Relaxed surfaces of Cu2CdSiS4 (Pc)

Miller indices refer to the conventional cell with roughly a = 6.3 Å, b = 6.5 Å, c = 9.9 Å, beta = 129.4°. A slab's termination, or an adsorbate's site, needn't be the most stable one. Unless it was free, the lattice is the bulk crystal's, which may come from another functional.

A (011) slab (6 Cd, 12 Cu, 24 S and 6 Si atoms), relaxed in r2SCAN with the first 16 atoms held:
48
Lattice="6.2592 0 0 0.0319 9.9401 0 0 0 28.1899" pbc="T T F"
Cu 3.128 5.212 12.119
S 0.835 5.41 12.139
S 3.667 2.945 12.48
Cd 6.196 3.072 12.453
Cd 3.083 8.717 13.222
S 0.554 8.674 13.344
Si 6.265 6.616 13.701
S 4.129 6.482 13.754
Si 3.119 2.328 14.476
S 0.983 2.258 14.602
Cu 6.184 0.251 14.987
S 3.904 0.389 14.988
S 0.79 5.859 15.558
Cu 3.071 5.843 15.695
S 3.949 3.722 15.872
Cu 6.242 3.716 16.071
S 0.783 1.208 7.066
S 3.668 8.454 7.523
Cu 2.833 0.609 7.737
Cd 6.013 9.11 7.976
S 0.497 4.398 8.326
S 4.112 2.233 8.604
Si 0.015 2.367 8.698
Cd 2.81 4.285 9.122
Si 3.159 7.996 9.55
S 1.029 7.832 9.671
Cu 6.275 5.804 10.068
S 4.023 6.126 10.159
S 0.757 1.552 10.549
Cu 3.055 1.63 10.615
S 3.961 9.427 10.915
Cu 6.255 9.302 11.148
S 0.835 9.645 17.025
Cu 3.122 9.476 17.107
S 3.681 7.235 17.426
Cd 6.217 7.322 17.578
S 0.632 2.994 18.137
Cd 3.14 3.162 18.273
S 4.151 0.903 18.593
Si 0.038 0.956 18.628
Cu 6.118 4.69 19.333
Si 3.229 6.648 19.504
S 1.06 6.502 19.747
S 3.998 4.725 19.983
Cu 2.894 9.746 20.068
Cu 6.129 8.3 20.393
S 0.785 0.401 20.501
S 3.982 7.996 20.915

A (010) slab (4 Cd, 8 Cu, 16 S and 4 Si atoms), relaxed in r2SCAN:
32
Lattice="6.2592 0 0 0.0319 7.4653 0 0 0 25.3754" pbc="T T F"
S 3.653 1.778 7.103
S 3.921 5.687 7.208
Cd 5.986 1.911 7.776
Cu 5.987 5.618 7.925
S 1.087 7.353 8.249
Si 3.247 7.435 8.187
Cu 3.263 3.768 8.335
S 0.957 3.885 8.622
S 3.996 0.132 10.21
Cu 0.063 7.456 10.315
S 4.215 3.6 10.464
Si 0.089 3.752 10.586
S 0.855 1.931 11.443
Cu 3.141 1.841 11.488
Cd 3.167 5.634 11.526
S 0.629 5.545 11.648
S 3.743 1.812 13.728
Cd 0.021 1.902 13.85
Cu 0.027 5.574 13.888
S 4 5.664 13.933
Si 3.203 0.019 14.79
S 1.102 7.332 14.912
Cu 3.176 3.723 15.061
S 0.882 3.865 15.166
S 4.071 0.152 16.753
Cu 0.118 0.036 17.041
S 4.201 3.62 17.126
Si 0.101 3.702 17.188
Cu 2.842 1.886 17.45
Cd 2.872 5.644 17.599
S 0.776 1.955 18.167
S 0.54 5.511 18.272

A (032) slab (12 Cd, 24 Cu, 48 S and 12 Si atoms), relaxed in r2SCAN with the first 48 atoms held:
96
Lattice="6.2592 0 0 0.0956 25.9591 0 0 0 27.5258" pbc="T T F"
Cu 6.216 3.944 11.03
S 1.015 5.988 11.032
S 4.161 10.296 11.002
Si 6.297 10.438 10.975
S 0.586 12.526 11.016
S 3.731 16.824 10.967
Cd 6.26 16.954 10.965
Cu 3.192 19.119 11.043
S 3.936 4.08 11.057
S 0.899 19.309 11.101
S 3.981 7.184 12.557
S 0.822 9.342 12.655
Cu 6.273 7.141 12.752
Cu 3.103 9.3 12.786
Si 3.183 15.839 12.81
Cd 3.146 22.351 12.791
S 3.667 0.624 12.855
Cd 6.196 0.754 12.852
Cu 3.128 2.919 12.931
Cu 6.248 13.703 12.917
S 3.967 13.839 12.945
S 1.047 15.747 12.92
S 4.193 20.056 12.889
Si 6.329 20.197 12.863
S 0.618 22.286 12.904
S 0.835 3.11 12.988
S 4.013 16.943 14.445
S 0.854 19.102 14.542
Cu 6.305 16.9 14.639
Si 6.265 3.997 14.75
Cd 3.083 6.151 14.679
S 3.699 10.383 14.742
Cd 6.228 10.513 14.74
Cu 3.134 19.059 14.674
Si 3.215 25.599 14.697
S 4.129 3.856 14.777
S 0.554 6.086 14.791
Cu 3.16 12.678 14.818
Cu 6.28 23.463 14.805
S 3.999 23.598 14.832
S 1.079 25.506 14.807
S 0.867 12.869 14.875
S 3.949 0.743 16.332
S 0.79 2.902 16.429
Cu 6.242 0.7 16.526
Cu 3.071 2.859 16.561
Si 3.151 9.399 16.584
Cd 3.114 15.911 16.566
S 3.697 23.086 7.131
S 0.879 25.888 7.225
Cd 6.026 23.707 7.618
Cu 2.905 25.089 7.755
S 4.087 0.554 8.945
Si 6.25 0.723 9.047
S 3.644 6.949 9.032
S 1.053 22.142 9.034
Si 3.222 22.127 9.008
S 0.42 2.806 9.069
S 0.827 9.663 9.14
S 3.878 20.135 9.057
Cd 2.79 2.552 9.548
Cd 5.993 7.49 9.545
Cu 5.953 20.498 9.646
Cu 2.884 8.97 9.71
S 3.988 23.365 10.622
S 0.827 25.531 10.713
Cu 6.283 23.233 10.799
Cu 3.13 25.532 10.797
Si 3.148 6.08 10.927
Cd 2.963 12.401 11.307
Cu 5.996 7.572 16.211
S 4.158 13.638 16.633
S 0.615 15.823 16.562
S 3.706 20.132 16.645
S 3.855 7.392 16.695
Si 6.299 13.735 16.684
S 0.978 9.299 16.767
Cd 6.252 20.184 16.769
Cu 3.15 22.413 16.818
S 0.853 22.592 16.756
Cu 6.046 10.88 17.862
Cu 2.842 12.292 17.872
Cu 6.103 17.275 18.049
Cd 2.876 25.332 18.068
S 3.913 10.383 18.273
S 0.775 12.823 18.417
Si 3.24 19.108 18.544
S 3.963 17.114 18.586
S 4.183 23.36 18.645
Si 6.337 23.537 18.565
S 0.518 25.647 18.573
S 1.064 18.966 18.76
Cu 6.143 20.598 19.769
Cu 2.848 21.94 19.817
S 4.01 20.101 20.222
S 0.806 22.583 20.29

A (10-2) slab (6 Cd, 12 Cu, 24 S and 6 Si atoms), relaxed in r2SCAN with the first 16 atoms held:
48
Lattice="6.5631 0 0 0 9.7216 0 0 0 28.1111" pbc="T T F"
S 5.487 4.753 11.996
S 1.076 9.614 11.996
Cd 4.411 2.524 12.493
Cd 2.152 7.385 12.493
S 2.02 3.037 13.176
S 4.543 7.898 13.176
Si 1.125 1.157 13.724
Si 5.439 6.018 13.724
S 5.719 1.592 14.441
S 0.844 6.453 14.441
Cu 2.112 4.577 14.862
Cu 4.451 9.438 14.862
S 2.216 0.14 15.285
S 4.347 5.001 15.285
Cu 5.573 3.164 16.115
Cu 0.99 8.025 16.115
S 5.441 0.903 7.093
S 1.123 5.764 7.093
Cd 2.151 3.766 8.053
Cd 4.412 8.627 8.053
S 4.597 3.924 8.365
S 1.966 8.785 8.365
Si 5.4 2.025 8.838
Si 1.163 6.885 8.838
S 0.819 2.407 9.652
S 5.744 7.268 9.652
Cu 2.119 0.552 10.047
Cu 4.444 5.413 10.047
S 4.355 1.006 10.497
S 2.209 5.867 10.497
Cu 0.982 4.021 11.257
Cu 5.581 8.882 11.257
S 1.092 3.918 16.867
S 5.471 8.779 16.867
Cd 2.108 1.628 17.281
Cd 4.455 6.489 17.281
S 4.546 2.187 17.92
S 2.017 7.048 17.92
Si 5.366 0.322 18.594
Si 1.197 5.182 18.594
Cu 4.177 3.856 19.316
Cu 2.386 8.717 19.316
S 0.825 0.608 19.375
S 5.738 5.469 19.375
Cu 1.377 2.579 19.969
Cu 5.186 7.44 19.969
S 2.279 4.494 20.301
S 4.284 9.355 20.301
